Relaxed structures from a DFT study of a free-standing 1.1 nm thick (111) film of Rh (Fm-3m); 5 atomic layers, with 8 H atoms/nm² adsorbed in an ordered layer on the top face

They can include metastable forms, forms that only their symmetry keeps from distorting, and reference structures, such as a clean host or a free molecule. Many lattices were held, and may come from another functional.

A film (1 H and 10 Rh atoms), relaxed in PBEsol:
11
Lattice="4.0353 2.3298 0 -1.3451 2.3298 0 0 0 23.8" pbc="T T F"
Rh 1.352 0.781 7.583
Rh 2.697 3.111 7.585
Rh 0.015 0.009 9.72
Rh 1.353 2.334 9.714
Rh 0.011 1.558 11.897
Rh 1.357 3.888 11.864
Rh 0.015 3.114 14.06
Rh 2.694 3.107 14.067
Rh -1.341 2.33 16.229
Rh 1.353 2.333 16.188
H 4 2.312 17.798

A film (1 H and 10 Rh atoms), relaxed in PBEsol:
11
Lattice="4.0353 2.3298 0 -1.3451 2.3298 0 0 0 23.8" pbc="T T F"
Rh 1.279 0.797 7.621
Rh 2.627 3.129 7.62
Rh 1.281 2.352 9.752
Rh 3.971 2.351 9.755
Rh -0.069 1.572 11.917
Rh 2.626 1.574 11.92
Rh 1.279 0.797 14.09
Rh 2.625 3.127 14.096
Rh 3.99 2.362 16.246
Rh 1.263 2.341 16.262
H 2.609 1.565 17.224

A film (1 H and 10 Rh atoms), relaxed in r2SCAN:
11
Lattice="4.0353 2.3298 0 -1.3451 2.3298 0 0 0 23.8" pbc="T T F"
Rh 1.28 0.797 7.573
Rh 2.629 3.13 7.574
Rh 3.969 2.35 9.728
Rh 1.28 2.351 9.728
Rh -0.067 1.573 11.912
Rh 2.628 1.576 11.918
Rh 1.282 0.798 14.106
Rh 2.627 3.128 14.115
Rh 1.257 2.338 16.305
Rh 3.989 2.362 16.287
H 2.608 1.564 17.258

A film (1 H and 10 Rh atoms, net moment 1.1 μB), relaxed in r2SCAN:
11
Lattice="4.0353 2.3298 0 -1.3451 2.3298 0 0 0 23.8" pbc="T T F"
Rh 1.28 0.797 7.573
Rh 2.629 3.13 7.572
Rh 1.28 2.351 9.729
Rh 3.969 2.35 9.73
Rh -0.067 1.573 11.913
Rh 2.628 1.576 11.918
Rh 1.281 0.798 14.105
Rh 2.627 3.128 14.113
Rh 1.257 2.337 16.306
Rh 3.99 2.362 16.286
H 2.607 1.564 17.257

A film (1 H and 10 Rh atoms), relaxed in PBEsol:
11
Lattice="4.0353 2.3298 0 -1.3451 2.3298 0 0 0 23.8" pbc="T T F"
Rh 0.009 3.11 7.549
Rh 2.698 3.11 7.546
Rh -1.337 2.333 9.68
Rh 1.355 2.335 9.683
Rh 0.006 1.556 11.844
Rh 1.348 3.883 11.851
Rh 0.002 3.106 14.02
Rh 2.692 3.106 14.014
Rh 1.367 2.341 16.213
Rh 2.674 4.649 16.162
H 0.006 3.109 17.15

A film (1 H and 10 Rh atoms), relaxed in r2SCAN:
11
Lattice="4.0353 2.3298 0 -1.3451 2.3298 0 0 0 23.8" pbc="T T F"
Rh 0.007 3.11 7.502
Rh 2.696 3.109 7.499
Rh -1.341 2.331 9.653
Rh 1.352 2.333 9.656
Rh 0.01 1.558 11.841
Rh 1.351 3.885 11.846
Rh 0.005 3.108 14.04
Rh 2.695 3.108 14.027
Rh 2.668 4.646 16.197
Rh 1.366 2.341 16.262
H 0.008 3.11 17.189

A film (1 H and 10 Rh atoms, net moment 1.1 μB), relaxed in r2SCAN:
11
Lattice="4.0353 2.3298 0 -1.3451 2.3298 0 0 0 23.8" pbc="T T F"
Rh 0.007 3.109 7.501
Rh 2.696 3.109 7.498
Rh -1.34 2.332 9.654
Rh 1.352 2.333 9.659
Rh 0.01 1.558 11.841
Rh 1.351 3.885 11.846
Rh 0.005 3.108 14.039
Rh 2.695 3.108 14.025
Rh 2.668 4.646 16.198
Rh 1.365 2.341 16.262
H 0.008 3.11 17.189
